Relaxed structures from a DFT study of Si on Co's site in Co (Fm-3m)

They can include metastable forms and reference structures, such as a clean host or a free molecule. Learned potentials proposed many of the starting structures, and made any amorphous part.

A periodic cell (Co107Si, net moment 180.1 μB), relaxed in RPBE:
108
Lattice="0 -10.6665 0 -10.6665 0 0 0 0 -10.6665" pbc="T T T"
Co -5.333 -8.889 -10.665
Co -5.333 -5.332 -10.665
Co -7.11 -3.555 -10.665
Co -3.556 -3.555 -10.665
Co 0 -3.555 -10.665
Co -5.333 -1.779 -10.665
Co -5.333 -10.665 -8.889
Co -7.109 -8.889 -8.889
Co -3.558 -8.889 -8.889
Si 0 -8.889 -8.889
Co -8.881 -7.103 -8.889
Co -5.333 -7.112 -8.889
Co -1.785 -7.103 -8.889
Co -7.12 -5.342 -8.889
Co -3.547 -5.342 -8.889
Co 0 -5.331 -8.889
Co -8.89 -3.555 -8.889
Co -5.333 -3.555 -8.889
Co -1.776 -3.555 -8.889
Co -7.12 -1.769 -8.889
Co -3.547 -1.769 -8.889
Co 0 -1.78 -8.889
Co -8.881 -0.008 -8.889
Co -1.785 -0.008 -8.889
Co -8.881 -8.889 -7.103
Co -5.333 -8.889 -7.112
Co -1.785 -8.889 -7.103
Co -7.112 -7.11 -7.11
Co -3.555 -7.11 -7.11
Co 0 -7.103 -7.103
Co -8.887 -5.334 -7.11
Co -5.333 -5.332 -7.112
Co -1.779 -5.334 -7.11
Co -7.11 -3.555 -7.112
Co -3.556 -3.555 -7.112
Co 0 -3.555 -7.112
Co -8.887 -1.777 -7.11
Co -5.333 -1.779 -7.112
Co -1.779 -1.777 -7.11
Co -7.112 -0.001 -7.11
Co -3.555 -0.001 -7.11
Co 0 -0.008 -7.103
Co -5.333 -10.665 -5.332
Co -7.12 -8.889 -5.342
Co -3.547 -8.889 -5.342
Co 0 -8.889 -5.331
Co -8.887 -7.11 -5.334
Co -5.333 -7.112 -5.332
Co -1.779 -7.11 -5.334
Co -7.111 -5.333 -5.333
Co -3.556 -5.333 -5.333
Co 0 -5.342 -5.342
Co -8.89 -3.555 -5.332
Co -5.333 -3.555 -5.336
Co -1.777 -3.555 -5.332
Co -7.111 -1.778 -5.333
Co -3.556 -1.778 -5.333
Co 0 -1.769 -5.342
Co -8.887 -0.001 -5.334
Co -1.779 -0.001 -5.334
Co -7.11 -10.665 -3.555
Co -3.556 -10.665 -3.555
Co 0 -10.665 -3.555
Co -8.89 -8.889 -3.555
Co -5.333 -8.889 -3.555
Co -1.776 -8.889 -3.555
Co -7.11 -7.112 -3.555
Co -3.556 -7.112 -3.555
Co 0 -7.112 -3.555
Co -8.89 -5.332 -3.555
Co -5.333 -5.336 -3.555
Co -1.777 -5.332 -3.555
Co -7.113 -3.555 -3.555
Co -3.553 -3.555 -3.555
Co 0 -3.555 -3.555
Co -8.89 -1.779 -3.555
Co -5.333 -1.775 -3.555
Co -1.777 -1.779 -3.555
Co -5.333 -10.665 -1.779
Co -7.12 -8.889 -1.769
Co -3.547 -8.889 -1.769
Co 0 -8.889 -1.78
Co -8.887 -7.11 -1.777
Co -5.333 -7.112 -1.779
Co -1.779 -7.11 -1.777
Co -7.111 -5.333 -1.778
Co -3.556 -5.333 -1.778
Co 0 -5.342 -1.769
Co -8.89 -3.555 -1.779
Co -5.333 -3.555 -1.775
Co -1.777 -3.555 -1.779
Co -7.111 -1.778 -1.778
Co -3.556 -1.778 -1.778
Co 0 -1.769 -1.769
Co -8.887 -0.001 -1.777
Co -1.779 -0.001 -1.777
Co -8.881 -8.889 -0.008
Co -1.785 -8.889 -0.008
Co -7.112 -7.11 -0.001
Co -3.555 -7.11 -0.001
Co 0 -7.103 -0.008
Co -8.887 -5.334 -0.001
Co -1.779 -5.334 -0.001
Co -8.887 -1.777 -0.001
Co -1.779 -1.777 -0.001
Co -7.112 -0.001 -0.001
Co -3.555 -0.001 -0.001
Co 0 -0.008 -0.008

A periodic cell (Co107Si, net moment 170.6 μB), relaxed in PBEsol:
108
Lattice="0 -10.3999 0 -10.3999 0 0 0 0 -10.3999" pbc="T T T"
Co -5.2 -8.667 -10.399
Co 0 -3.467 -10.399
Co -5.2 -10.399 -8.667
Co -6.933 -8.667 -8.667
Co -3.467 -8.667 -8.667
Si 0 -8.667 -8.667
Co -8.657 -6.924 -8.667
Co -5.2 -6.935 -8.667
Co -1.743 -6.924 -8.667
Co -6.94 -5.207 -8.667
Co -3.46 -5.207 -8.667
Co 0 -5.2 -8.667
Co -8.668 -3.467 -8.667
Co -5.2 -3.467 -8.667
Co -1.732 -3.467 -8.667
Co -6.94 -1.726 -8.667
Co -3.46 -1.726 -8.667
Co 0 -1.734 -8.667
Co -8.657 -0.009 -8.667
Co -1.743 -0.009 -8.667
Co -8.657 -8.667 -6.924
Co -5.2 -8.667 -6.935
Co -1.743 -8.667 -6.924
Co -6.934 -6.932 -6.932
Co -3.466 -6.932 -6.932
Co 0 -6.924 -6.924
Co -8.665 -5.201 -6.932
Co -5.2 -5.199 -6.934
Co -1.735 -5.201 -6.932
Co -6.933 -3.467 -6.934
Co -3.467 -3.467 -6.934
Co 0 -3.467 -6.935
Co -8.665 -1.733 -6.932
Co -5.2 -1.734 -6.934
Co -1.735 -1.733 -6.932
Co -6.934 -0.001 -6.932
Co -3.466 -0.001 -6.932
Co 0 -0.009 -6.924
Co -6.94 -8.667 -5.207
Co -3.46 -8.667 -5.207
Co 0 -8.667 -5.2
Co -8.665 -6.932 -5.201
Co -5.2 -6.934 -5.199
Co -1.735 -6.932 -5.201
Co -6.933 -5.199 -5.199
Co -3.467 -5.199 -5.199
Co 0 -5.207 -5.207
Co -8.668 -3.467 -5.199
Co -5.2 -3.467 -5.202
Co -1.732 -3.467 -5.199
Co -6.933 -1.734 -5.199
Co -3.467 -1.734 -5.199
Co 0 -1.726 -5.207
Co -8.665 -0.001 -5.201
Co -5.2 0.001 -5.199
Co -1.735 -0.001 -5.201
Co 0 -10.399 -3.467
Co -8.668 -8.667 -3.467
Co -5.2 -8.667 -3.467
Co -1.732 -8.667 -3.467
Co -6.933 -6.934 -3.467
Co -3.467 -6.934 -3.467
Co 0 -6.935 -3.467
Co -8.668 -5.199 -3.467
Co -5.2 -5.202 -3.467
Co -1.732 -5.199 -3.467
Co -6.935 -3.467 -3.467
Co -3.464 -3.467 -3.467
Co 0 -3.467 -3.467
Co -8.668 -1.734 -3.467
Co -5.2 -1.731 -3.467
Co -1.732 -1.734 -3.467
Co -6.933 0.001 -3.467
Co -3.467 0.001 -3.467
Co -6.94 -8.667 -1.726
Co -3.46 -8.667 -1.726
Co 0 -8.667 -1.734
Co -8.665 -6.932 -1.733
Co -5.2 -6.934 -1.734
Co -1.735 -6.932 -1.733
Co -6.933 -5.199 -1.734
Co -3.467 -5.199 -1.734
Co 0 -5.207 -1.726
Co -8.668 -3.467 -1.734
Co -5.2 -3.467 -1.731
Co -1.732 -3.467 -1.734
Co -6.933 -1.734 -1.734
Co -3.467 -1.734 -1.734
Co 0 -1.726 -1.726
Co -8.665 -0.001 -1.733
Co -5.2 0.001 -1.734
Co -1.735 -0.001 -1.733
Co -8.657 -8.667 -0.009
Co -1.743 -8.667 -0.009
Co -6.934 -6.932 -0.001
Co -3.466 -6.932 -0.001
Co 0 -6.924 -0.009
Co -8.665 -5.201 -0.001
Co -5.2 -5.199 0.001
Co -1.735 -5.201 -0.001
Co -6.933 -3.467 0.001
Co -3.467 -3.467 0.001
Co -8.665 -1.733 -0.001
Co -5.2 -1.734 0.001
Co -1.735 -1.733 -0.001
Co -6.934 -0.001 -0.001
Co -3.466 -0.001 -0.001
Co 0 -0.009 -0.009
